Relaxed structures from a DFT study of Al(CH3CH(CH2)CH3)2I adsorbed on Al-terminated Al3Ti(110)

They can include metastable forms and reference structures, such as a clean host or a free molecule. Learned potentials proposed many of the starting structures, and made any amorphous part.

A slab (Al89C8H18ITi24), relaxed in rev-vdW-DF2 with the first 64 atoms held:
140
Lattice="13.8447 0 0 -3.1364 13.4847 0 0 0 27.5" pbc="T T F"
Al 2.4 0.843 6
Al 9.322 0.843 6
Al 0.277 2.528 6
Al 7.2 2.528 6
Al 5.077 4.214 6
Al 11.999 4.214 6
Al 2.954 5.9 6
Al 9.877 5.9 6
Al 0.832 7.585 6
Al 7.754 7.585 6
Al -1.291 9.271 6
Al 5.631 9.271 6
Al 3.509 10.956 6
Al 10.431 10.956 6
Al 1.386 12.642 6
Al 8.309 12.642 6
Al 0 0 7.355
Ti 6.922 0 7.355
Al 4.8 1.686 7.355
Ti 11.722 1.686 7.355
Ti 2.677 3.371 7.355
Al 9.599 3.371 7.355
Al 0.554 5.057 7.355
Ti 7.477 5.057 7.355
Ti -1.568 6.742 7.355
Al 5.354 6.742 7.355
Ti 3.232 8.428 7.355
Al 10.154 8.428 7.355
Al 1.109 10.114 7.355
Ti 8.031 10.114 7.355
Ti -1.014 11.799 7.355
Al 5.909 11.799 7.355
Al 2.4 0.843 8.71
Al 9.322 0.843 8.71
Al 0.277 2.528 8.71
Al 7.2 2.528 8.71
Al 5.077 4.214 8.71
Al 11.999 4.214 8.71
Al 2.954 5.9 8.71
Al 9.877 5.9 8.71
Al 0.832 7.585 8.71
Al 7.754 7.585 8.71
Al -1.291 9.271 8.71
Al 5.631 9.271 8.71
Al 3.509 10.956 8.71
Al 10.431 10.956 8.71
Al 1.386 12.642 8.71
Al 8.309 12.642 8.71
Ti 0 0 10.066
Al 6.922 0 10.066
Ti 4.8 1.686 10.066
Al 11.722 1.686 10.066
Al 2.677 3.371 10.066
Ti 9.599 3.371 10.066
Ti 0.554 5.057 10.066
Al 7.477 5.057 10.066
Al -1.568 6.742 10.066
Ti 5.354 6.742 10.066
Al 3.232 8.428 10.066
Ti 10.154 8.428 10.066
Ti 1.109 10.114 10.066
Al 8.031 10.114 10.066
Al -1.014 11.799 10.066
Ti 5.909 11.799 10.066
Al 2.397 0.841 11.39
Al 9.323 0.842 11.363
Al 0.271 2.533 11.428
Al 7.202 2.53 11.413
Al 5.077 4.217 11.416
Al 11.996 4.212 11.391
Al 2.957 5.901 11.415
Al 9.878 5.901 11.408
Al 0.837 7.585 11.412
Al 7.753 7.584 11.416
Al -1.285 9.27 11.413
Al 5.633 9.265 11.409
Al 3.517 10.958 11.411
Al 10.436 10.958 11.365
Al 1.388 12.64 11.415
Al 8.301 12.641 11.518
Ti 6.921 0.003 12.773
Ti 11.697 1.712 12.824
Ti 2.683 3.36 12.767
Ti 7.47 5.066 12.778
Ti -1.564 6.745 12.773
Ti 3.239 8.431 12.784
Ti 8.048 10.097 12.754
Ti -1.005 11.799 12.77
Al 9.567 3.401 12.922
Al 5.942 11.818 12.947
Al 13.833 0.002 13.001
Al 4.807 1.689 12.962
Al 0.555 5.036 12.971
Al 5.354 6.747 12.973
Al 10.157 8.417 12.962
Al 1.117 10.111 12.964
Al 2.43 0.826 14.022
Al 9.256 0.867 13.96
Al 11.986 4.294 13.999
Al 10.467 10.94 13.981
Al 7.175 2.548 14.058
Al 5.062 4.217 14.064
Al 2.952 5.892 14.066
Al 9.857 5.921 14.056
Al 0.843 7.582 14.062
Al 7.751 7.6 14.065
Al -1.274 9.264 14.06
Al 5.65 9.288 14.06
Al 3.518 10.954 14.059
Al 1.401 12.636 14.065
Al 0.327 2.531 14.161
Al 8.307 12.627 14.372
Al 11.471 1.982 15.473
H 9.137 3.807 16.14
H 7.703 11.027 16.232
C 7.84 12.125 16.299
H 10.683 12.241 16.425
H 6.832 12.535 16.501
H 9.485 1.336 16.925
I 0.126 2.447 16.893
C 10.224 2.154 17.031
H 11.298 4.726 17.07
C 9.479 3.498 17.151
H 10.079 10.724 17.16
C 10.158 11.817 17.299
H 12.051 0.05 17.543
C 8.773 12.44 17.476
H 7.537 2.607 17.615
C 10.395 4.599 17.689
H 9.874 5.569 17.726
H 10.768 1.944 17.971
C 8.227 3.363 18.023
H 7.682 4.318 18.092
H 10.799 11.998 18.176
H 10.73 4.355 18.711
H 7.994 10.891 18.796
C 8.143 11.983 18.798
H 8.5 3.05 19.045
H 7.161 12.456 18.952
H 8.785 12.237 19.657

A slab (Al89C8H18ITi24), relaxed in rev-vdW-DF2 with the first 64 atoms held:
140
Lattice="13.8447 0 0 -3.1364 13.4847 0 0 0 27.5" pbc="T T F"
Al 2.4 0.843 6
Al 9.322 0.843 6
Al 0.277 2.528 6
Al 7.2 2.528 6
Al 5.077 4.214 6
Al 11.999 4.214 6
Al 2.954 5.9 6
Al 9.877 5.9 6
Al 0.832 7.585 6
Al 7.754 7.585 6
Al -1.291 9.271 6
Al 5.631 9.271 6
Al 3.509 10.956 6
Al 10.431 10.956 6
Al 1.386 12.642 6
Al 8.309 12.642 6
Al 0 0 7.355
Ti 6.922 0 7.355
Al 4.8 1.686 7.355
Ti 11.722 1.686 7.355
Ti 2.677 3.371 7.355
Al 9.599 3.371 7.355
Al 0.554 5.057 7.355
Ti 7.477 5.057 7.355
Ti -1.568 6.742 7.355
Al 5.354 6.742 7.355
Ti 3.232 8.428 7.355
Al 10.154 8.428 7.355
Al 1.109 10.114 7.355
Ti 8.031 10.114 7.355
Ti -1.014 11.799 7.355
Al 5.909 11.799 7.355
Al 2.4 0.843 8.71
Al 9.322 0.843 8.71
Al 0.277 2.528 8.71
Al 7.2 2.528 8.71
Al 5.077 4.214 8.71
Al 11.999 4.214 8.71
Al 2.954 5.9 8.71
Al 9.877 5.9 8.71
Al 0.832 7.585 8.71
Al 7.754 7.585 8.71
Al -1.291 9.271 8.71
Al 5.631 9.271 8.71
Al 3.509 10.956 8.71
Al 10.431 10.956 8.71
Al 1.386 12.642 8.71
Al 8.309 12.642 8.71
Ti 0 0 10.066
Al 6.922 0 10.066
Ti 4.8 1.686 10.066
Al 11.722 1.686 10.066
Al 2.677 3.371 10.066
Ti 9.599 3.371 10.066
Ti 0.554 5.057 10.066
Al 7.477 5.057 10.066
Al -1.568 6.742 10.066
Ti 5.354 6.742 10.066
Al 3.232 8.428 10.066
Ti 10.154 8.428 10.066
Ti 1.109 10.114 10.066
Al 8.031 10.114 10.066
Al -1.014 11.799 10.066
Ti 5.909 11.799 10.066
Al 2.399 0.842 11.395
Al 9.325 0.841 11.416
Al 0.287 2.537 11.42
Al 7.199 2.526 11.415
Al 5.079 4.212 11.371
Al 12.001 4.22 11.381
Al 2.958 5.891 11.444
Al 9.876 5.901 11.417
Al 0.831 7.586 11.382
Al 7.749 7.585 11.415
Al -1.295 9.272 11.414
Al 5.628 9.271 11.417
Al 3.51 10.955 11.417
Al 10.429 10.957 11.415
Al 1.385 12.64 11.417
Al 8.308 12.643 11.416
Ti 11.728 1.7 12.769
Ti 2.696 3.363 12.794
Ti 7.478 5.054 12.776
Ti 12.27 6.745 12.77
Ti 3.212 8.418 12.779
Ti 8.026 10.112 12.782
Ti -1.015 11.799 12.781
Ti 3.794 13.475 12.781
Al 4.814 1.655 12.93
Al 0.551 5.054 12.947
Al 0.009 0.017 12.999
Al 9.592 3.362 12.969
Al 5.324 6.717 12.987
Al 10.146 8.431 12.963
Al 1.108 10.123 12.965
Al 5.909 11.792 12.974
Al 2.435 0.83 14.018
Al 5.132 4.176 13.963
Al 11.981 4.234 14.028
Al 0.802 7.604 14.007
Al 9.341 0.837 14.064
Al 0.294 2.537 14.141
Al 7.215 2.502 14.062
Al 9.867 5.909 14.067
Al 7.745 7.587 14.063
Al -1.306 9.279 14.061
Al 5.617 9.256 14.067
Al 3.51 10.94 14.064
Al 10.423 10.96 14.063
Al 1.398 12.632 14.068
Al 8.312 12.649 14.066
Al 2.915 5.91 14.21
Al 2.748 3.655 15.597
H 3.65 6.61 16.074
H 4.312 1.764 16.3
C 3.184 5.664 16.448
H 0.48 6.468 16.567
I 0.03 3.255 16.798
H 4.091 5.141 16.813
H 1.512 7.913 16.833
C 3.576 2.356 16.883
H 2.749 1.656 17.11
H 5.766 4.051 17.207
C 1.152 6.97 17.283
H 6.291 2.407 17.607
C 2.33 6.077 17.667
C 5.684 3.256 17.966
H 1.919 5.16 18.126
C 4.24 2.803 18.2
H 0.551 7.235 18.166
H 3.631 7.705 18.304
H 3.673 3.652 18.629
C 3.209 6.772 18.714
H 4.748 0.79 18.854
H 6.145 3.631 18.893
H 4.048 6.131 19.023
C 4.212 1.673 19.238
H 3.179 1.369 19.463
H 2.628 7.03 19.612
H 4.694 1.979 20.18

A slab (Al89C8H18ITi24), relaxed in rev-vdW-DF2 with the first 64 atoms held:
140
Lattice="13.8447 0 0 -3.1364 13.4847 0 0 0 27.5" pbc="T T F"
Al 2.4 0.843 6
Al 9.322 0.843 6
Al 0.277 2.528 6
Al 7.2 2.528 6
Al 5.077 4.214 6
Al 11.999 4.214 6
Al 2.954 5.9 6
Al 9.877 5.9 6
Al 0.832 7.585 6
Al 7.754 7.585 6
Al -1.291 9.271 6
Al 5.631 9.271 6
Al 3.509 10.956 6
Al 10.431 10.956 6
Al 1.386 12.642 6
Al 8.309 12.642 6
Al 0 0 7.355
Ti 6.922 0 7.355
Al 4.8 1.686 7.355
Ti 11.722 1.686 7.355
Ti 2.677 3.371 7.355
Al 9.599 3.371 7.355
Al 0.554 5.057 7.355
Ti 7.477 5.057 7.355
Ti -1.568 6.742 7.355
Al 5.354 6.742 7.355
Ti 3.232 8.428 7.355
Al 10.154 8.428 7.355
Al 1.109 10.114 7.355
Ti 8.031 10.114 7.355
Ti -1.014 11.799 7.355
Al 5.909 11.799 7.355
Al 2.4 0.843 8.71
Al 9.322 0.843 8.71
Al 0.277 2.528 8.71
Al 7.2 2.528 8.71
Al 5.077 4.214 8.71
Al 11.999 4.214 8.71
Al 2.954 5.9 8.71
Al 9.877 5.9 8.71
Al 0.832 7.585 8.71
Al 7.754 7.585 8.71
Al -1.291 9.271 8.71
Al 5.631 9.271 8.71
Al 3.509 10.956 8.71
Al 10.431 10.956 8.71
Al 1.386 12.642 8.71
Al 8.309 12.642 8.71
Ti 0 0 10.066
Al 6.922 0 10.066
Ti 4.8 1.686 10.066
Al 11.722 1.686 10.066
Al 2.677 3.371 10.066
Ti 9.599 3.371 10.066
Ti 0.554 5.057 10.066
Al 7.477 5.057 10.066
Al -1.568 6.742 10.066
Ti 5.354 6.742 10.066
Al 3.232 8.428 10.066
Ti 10.154 8.428 10.066
Ti 1.109 10.114 10.066
Al 8.031 10.114 10.066
Al -1.014 11.799 10.066
Ti 5.909 11.799 10.066
Al 2.388 0.838 11.4
Al 9.321 0.844 11.372
Al 0.269 2.525 11.398
Al 7.198 2.529 11.417
Al 5.074 4.215 11.414
Al 12.002 4.212 11.394
Al 2.958 5.902 11.413
Al 9.878 5.901 11.411
Al 0.837 7.589 11.411
Al 7.753 7.585 11.416
Al -1.286 9.271 11.412
Al 5.634 9.266 11.41
Al 3.514 10.959 11.41
Al 10.436 10.956 11.362
Al 1.382 12.64 11.416
Al 8.296 12.64 11.506
Ti 6.912 0.001 12.773
Ti 11.691 1.701 12.789
Ti 2.677 3.376 12.754
Ti 7.471 5.063 12.784
Ti -1.563 6.755 12.769
Ti 3.241 8.434 12.78
Ti 8.05 10.101 12.755
Ti -1.009 11.793 12.764
Al 9.575 3.408 12.93
Al 5.938 11.811 12.948
Al 4.787 1.691 12.988
Al 0.568 5.064 12.976
Al 5.356 6.749 12.972
Al 10.157 8.417 12.961
Al 1.116 10.109 12.959
Al 10.698 13.478 12.954
Al 9.222 0.844 13.971
Al 11.995 4.33 13.997
Al 10.466 10.936 13.98
Al 2.41 0.798 14.099
Al 0.249 2.546 14.082
Al 7.174 2.555 14.068
Al 5.058 4.223 14.063
Al 2.955 5.905 14.065
Al 9.853 5.925 14.062
Al 0.843 7.589 14.061
Al 7.751 7.605 14.064
Al -1.274 9.269 14.056
Al 5.65 9.288 14.061
Al 3.515 10.951 14.058
Al 1.394 12.624 14.064
Al 8.3 12.583 14.363
Al 11.38 1.967 15.335
H 7.583 11.202 16.344
C 7.897 12.266 16.343
H 10.733 11.813 16.359
I 1.265 1.772 16.556
H 9.906 4.244 16.619
H 6.983 12.838 16.597
H 12.416 4.586 16.791
C 10.818 2.358 17.201
H 9.849 10.501 17.201
C 10.16 11.557 17.27
H 12.463 0.03 17.394
H 9.93 1.72 17.373
C 8.95 12.475 17.443
C 10.47 3.834 17.483
C 11.739 4.669 17.661
H 11.507 5.737 17.794
H 11.582 2.013 17.921
H 10.864 11.652 18.112
H 12.304 4.325 18.543
H 8.624 3.41 18.571
C 9.565 3.964 18.712
C 8.327 12.275 18.83
H 9.312 5.018 18.913
H 7.957 11.242 18.939
H 7.475 12.954 18.983
H 10.067 3.559 19.606
H 9.061 12.46 19.63

A slab (Al89C8H18ITi24), relaxed in rev-vdW-DF2 with the first 64 atoms held:
140
Lattice="13.8447 0 0 -3.1364 13.4847 0 0 0 27.5" pbc="T T F"
Al 2.4 0.843 6
Al 9.322 0.843 6
Al 0.277 2.528 6
Al 7.2 2.528 6
Al 5.077 4.214 6
Al 11.999 4.214 6
Al 2.954 5.9 6
Al 9.877 5.9 6
Al 0.832 7.585 6
Al 7.754 7.585 6
Al -1.291 9.271 6
Al 5.631 9.271 6
Al 3.509 10.956 6
Al 10.431 10.956 6
Al 1.386 12.642 6
Al 8.309 12.642 6
Al 0 0 7.355
Ti 6.922 0 7.355
Al 4.8 1.686 7.355
Ti 11.722 1.686 7.355
Ti 2.677 3.371 7.355
Al 9.599 3.371 7.355
Al 0.554 5.057 7.355
Ti 7.477 5.057 7.355
Ti -1.568 6.742 7.355
Al 5.354 6.742 7.355
Ti 3.232 8.428 7.355
Al 10.154 8.428 7.355
Al 1.109 10.114 7.355
Ti 8.031 10.114 7.355
Ti -1.014 11.799 7.355
Al 5.909 11.799 7.355
Al 2.4 0.843 8.71
Al 9.322 0.843 8.71
Al 0.277 2.528 8.71
Al 7.2 2.528 8.71
Al 5.077 4.214 8.71
Al 11.999 4.214 8.71
Al 2.954 5.9 8.71
Al 9.877 5.9 8.71
Al 0.832 7.585 8.71
Al 7.754 7.585 8.71
Al -1.291 9.271 8.71
Al 5.631 9.271 8.71
Al 3.509 10.956 8.71
Al 10.431 10.956 8.71
Al 1.386 12.642 8.71
Al 8.309 12.642 8.71
Ti 0 0 10.066
Al 6.922 0 10.066
Ti 4.8 1.686 10.066
Al 11.722 1.686 10.066
Al 2.677 3.371 10.066
Ti 9.599 3.371 10.066
Ti 0.554 5.057 10.066
Al 7.477 5.057 10.066
Al -1.568 6.742 10.066
Ti 5.354 6.742 10.066
Al 3.232 8.428 10.066
Ti 10.154 8.428 10.066
Ti 1.109 10.114 10.066
Al 8.031 10.114 10.066
Al -1.014 11.799 10.066
Ti 5.909 11.799 10.066
Al 2.396 0.841 11.389
Al 9.324 0.842 11.362
Al 0.27 2.532 11.427
Al 7.202 2.53 11.413
Al 5.077 4.217 11.415
Al 11.997 4.212 11.389
Al 2.957 5.901 11.415
Al 9.877 5.9 11.413
Al 0.837 7.585 11.412
Al 7.753 7.584 11.415
Al -1.285 9.271 11.413
Al 5.633 9.265 11.408
Al 3.517 10.959 11.411
Al 10.436 10.957 11.368
Al 1.388 12.64 11.415
Al 8.3 12.641 11.521
Ti 6.922 0.004 12.772
Ti 11.696 1.714 12.819
Ti 2.682 3.36 12.768
Ti 7.47 5.065 12.782
Ti -1.564 6.748 12.773
Ti 3.239 8.432 12.784
Ti 8.048 10.096 12.754
Ti -1.006 11.799 12.771
Al 9.57 3.402 12.921
Al 5.942 11.818 12.943
Al 13.83 0.002 13.002
Al 4.806 1.69 12.96
Al 0.557 5.039 12.97
Al 5.354 6.747 12.973
Al 10.157 8.417 12.963
Al 1.116 10.111 12.964
Al 2.43 0.827 14.021
Al 9.258 0.866 13.958
Al 11.988 4.305 13.994
Al 10.464 10.941 13.987
Al 7.175 2.547 14.058
Al 5.06 4.217 14.063
Al 2.951 5.893 14.066
Al 9.855 5.918 14.065
Al 0.842 7.584 14.062
Al 7.751 7.601 14.063
Al -1.276 9.266 14.061
Al 5.65 9.29 14.059
Al 3.518 10.955 14.059
Al 1.402 12.637 14.065
Al 0.323 2.529 14.155
Al 8.305 12.629 14.377
Al 11.447 2.032 15.466
H 7.663 11.038 16.237
C 7.788 12.138 16.293
H 9.27 2.756 16.498
H 10.616 12.27 16.492
H 6.769 12.541 16.457
I 0.109 2.364 16.884
C 10.156 2.283 16.973
H 11.575 4.692 17.165
H 10.007 10.766 17.246
H 9.823 1.268 17.266
C 10.074 11.863 17.363
H 9.846 5.005 17.457
C 8.68 12.477 17.494
H 11.945 0.089 17.552
C 10.759 4.562 17.894
C 10.526 3.088 18.228
H 10.693 12.068 18.251
H 11.466 2.679 18.644
H 11.019 5.142 18.792
H 7.877 10.937 18.811
C 8.016 12.03 18.803
H 8.479 3.338 18.934
H 7.025 12.495 18.923
C 9.441 2.945 19.302
H 9.29 1.89 19.576
H 8.63 12.301 19.677
H 9.706 3.5 20.215
